Relaxed surfaces of TiBeGe (P63/mmc)

Miller indices refer to the conventional cell with roughly a = 3.7 Å, c = 6.8 Å. A slab's termination, or an adsorbate's site, needn't be the most stable one. Unless it was free, the lattice is the bulk crystal's, which may come from another functional.

A (10-12) slab (10 Be, 10 Ge and 10 Ti atoms), relaxed in r2SCAN:
30
Lattice="3.7126 0 0 0 9.2711 0 0 0 24.7365" pbc="T T F"
Ge 0 5.116 7.226
Be 1.856 0.753 7.444
Ge 0 8.924 7.833
Ti 0 2.356 7.885
Be 1.856 4.238 7.876
Ti 1.856 6.873 7.883
Ge 1.856 2.904 9.644
Be 0 7.575 9.626
Ti 1.856 0.209 10.02
Ti 0 4.874 10.033
Be 0 2.151 10.469
Ge 1.856 6.793 10.456
Ge 0 0.637 11.977
Be 1.856 5.291 11.999
Ti 1.856 2.581 12.368
Ti 0 7.216 12.368
Be 1.856 9.142 12.738
Ge 0 4.525 12.76
Be 0 3.011 14.268
Ge 1.856 7.64 14.281
Ti 0 0.288 14.704
Ti 1.856 4.953 14.717
Ge 1.856 2.257 15.092
Be 0 6.858 15.111
Be 1.856 0.923 16.861
Ti 0 2.806 16.851
Ge 0 5.509 16.904
Ti 1.856 7.56 16.854
Be 1.856 4.409 17.292
Ge 0 0.046 17.51

A (20-23) slab (16 Be, 16 Ge and 16 Ti atoms), relaxed in r2SCAN with the first 19 atoms held:
48
Lattice="3.7126 0 0 1.8563 16.4758 0 0 0 25.3437" pbc="T T F"
Ti 1.856 12.711 10.717
Ge 3.713 14.692 10.825
Be 1.856 6.141 11.26
Ti 3.713 8.122 11.369
Be 1.856 10.103 11.477
Ge 3.713 1.551 11.912
Ti 1.856 3.532 12.02
Ge 3.713 5.513 12.129
Be 3.713 13.437 12.563
Ti 1.856 15.418 12.672
Be 1.856 0.924 12.78
Ge 1.856 8.848 13.215
Ti 3.713 10.829 13.323
Ge 1.856 12.81 13.432
Be 3.713 4.258 13.867
Ti 1.856 6.239 13.975
Be 3.713 8.22 14.084
Ge 3.713 16.145 14.518
Ti 3.713 1.65 14.627
Be 1.856 0.789 7.345
Ti 3.713 2.358 7.71
Ge 1.856 12.518 7.876
Ge 1.856 16.281 7.92
Ti 3.713 14.331 8.287
Be 3.713 11.736 8.611
Be 3.713 8.254 8.743
Ti 1.856 9.915 8.92
Ge 1.856 3.481 9.129
Ge 1.856 7.256 9.284
Ti 3.713 5.321 9.576
Be 1.856 15.296 9.909
Ti 1.856 0.822 10.028
Be 3.713 2.793 10.166
Ge 3.713 10.722 10.576
Ge 1.856 3.633 14.78
Ti 3.713 13.597 15.13
Be 1.856 11.566 15.216
Be 1.856 15.481 15.411
Ti 1.856 9.098 15.783
Ge 3.713 7.099 16.05
Ge 3.713 10.968 16.279
Ti 3.713 4.416 16.448
Be 1.856 6.083 16.605
Be 1.856 2.511 16.695
Ti 3.713 16.331 17.072
Ge 1.856 14.244 17.235
Ge 3.713 1.71 17.451
Be 3.713 13.004 17.465

A (11-24) slab (18 Be, 18 Ge and 18 Ti atoms), relaxed in r2SCAN:
54
Lattice="6.4304 0 0 0 9.9869 0 0 0 24.631" pbc="T T F"
Ge 1.004 2.546 7.157
Ge 5.426 7.539 7.157
Ti 0.102 4.985 7.516
Ti 6.328 9.978 7.516
Be 5.299 2.846 7.584
Be 1.132 7.839 7.584
Be 2.064 1.141 8.443
Ge 4.238 1.132 8.416
Ge 2.193 6.125 8.416
Be 4.366 6.135 8.443
Ti 3.071 3.581 8.656
Ti 3.359 8.574 8.656
Ge 5.343 4.725 9.793
Ge 1.088 9.719 9.793
Ti 0.04 2.25 9.88
Be 1.095 4.836 9.879
Ti 6.39 7.243 9.88
Be 5.336 9.83 9.879
Ti 3.188 0.912 11.025
Ti 3.242 5.906 11.025
Ge 2.134 3.393 11.104
Be 4.282 3.363 11.072
Be 2.148 8.356 11.072
Ge 4.297 8.386 11.104
Be 1.068 1.969 12.316
Ge 5.343 1.969 12.316
Ti 0 4.466 12.316
Ge 1.088 6.963 12.316
Be 5.362 6.963 12.316
Ti 0 9.46 12.316
Ge 2.134 0.546 13.527
Ge 4.297 5.54 13.527
Be 4.282 0.576 13.559
Ti 3.188 3.027 13.606
Be 2.148 5.57 13.559
Ti 3.242 8.02 13.606
Ti 0.04 1.689 14.751
Be 5.336 4.096 14.752
Ge 1.088 4.207 14.838
Ti 6.39 6.683 14.751
Be 1.095 9.09 14.752
Ge 5.343 9.2 14.838
Ti 3.071 0.358 15.975
Ti 3.359 5.352 15.975
Be 2.064 2.798 16.188
Ge 4.238 2.807 16.215
Ge 2.193 7.8 16.215
Be 4.366 7.791 16.188
Be 5.299 1.093 17.047
Be 1.132 6.087 17.047
Ti 6.328 3.948 17.115
Ti 0.102 8.941 17.115
Ge 1.004 1.393 17.474
Ge 5.426 6.387 17.474

A (10-11) slab (20 Be, 20 Ge and 20 Ti atoms), relaxed in r2SCAN:
60
Lattice="3.7126 0 0 0 14.8244 0 0 0 29.1849" pbc="T T F"
Be 1.856 1.16 7.543
Ti 0 2.769 7.633
Be 0 9.152 8.02
Ge 0 0.282 8.283
Ge 1.856 8.008 8.493
Ge 1.856 4.152 8.825
Ge 0 11.339 8.778
Ti 0 6.083 8.995
Ti 1.856 13.255 8.982
Be 1.856 10.91 9.933
Be 0 3.621 9.974
Ti 1.856 1.652 10.149
Be 0 14.488 10.419
Be 1.856 7.125 10.526
Ti 0 8.986 10.452
Ge 1.856 14.044 11.439
Ge 0 6.59 11.511
Ti 0 12.046 11.564
Ti 1.856 4.626 11.655
Ge 0 2.658 11.895
Ge 1.856 10.112 11.958
Be 1.856 2.183 12.874
Be 0 9.624 12.946
Ti 0 0.205 13.137
Ti 1.856 7.655 13.182
Be 1.856 13.068 13.348
Be 0 5.647 13.421
Ge 0 12.589 14.304
Ge 1.856 5.188 14.368
Ti 0 3.228 14.592
Ti 1.856 10.64 14.592
Ge 1.856 1.269 14.817
Ge 0 8.692 14.881
Be 0 0.81 15.764
Be 1.856 8.213 15.837
Ti 0 6.251 16.048
Ti 1.856 13.626 16.002
Be 0 11.657 16.239
Be 1.856 4.274 16.311
Ge 1.856 11.169 17.227
Ge 0 3.799 17.29
Ti 1.856 1.83 17.53
Ti 0 9.235 17.621
Ge 1.856 7.237 17.746
Ge 0 14.691 17.673
Ti 0 12.294 18.733
Be 1.856 14.156 18.659
Be 0 6.792 18.766
Ti 1.856 4.804 19.036
Be 0 2.836 19.211
Be 1.856 10.371 19.252
Ti 0 0.373 20.19
Ti 1.856 8.026 20.203
Ge 1.856 2.304 20.36
Ge 0 9.941 20.407
Ge 1.856 13.273 20.692
Ge 0 6.175 20.902
Be 0 12.129 21.165
Ti 0 3.687 21.551
Be 1.856 5.296 21.642
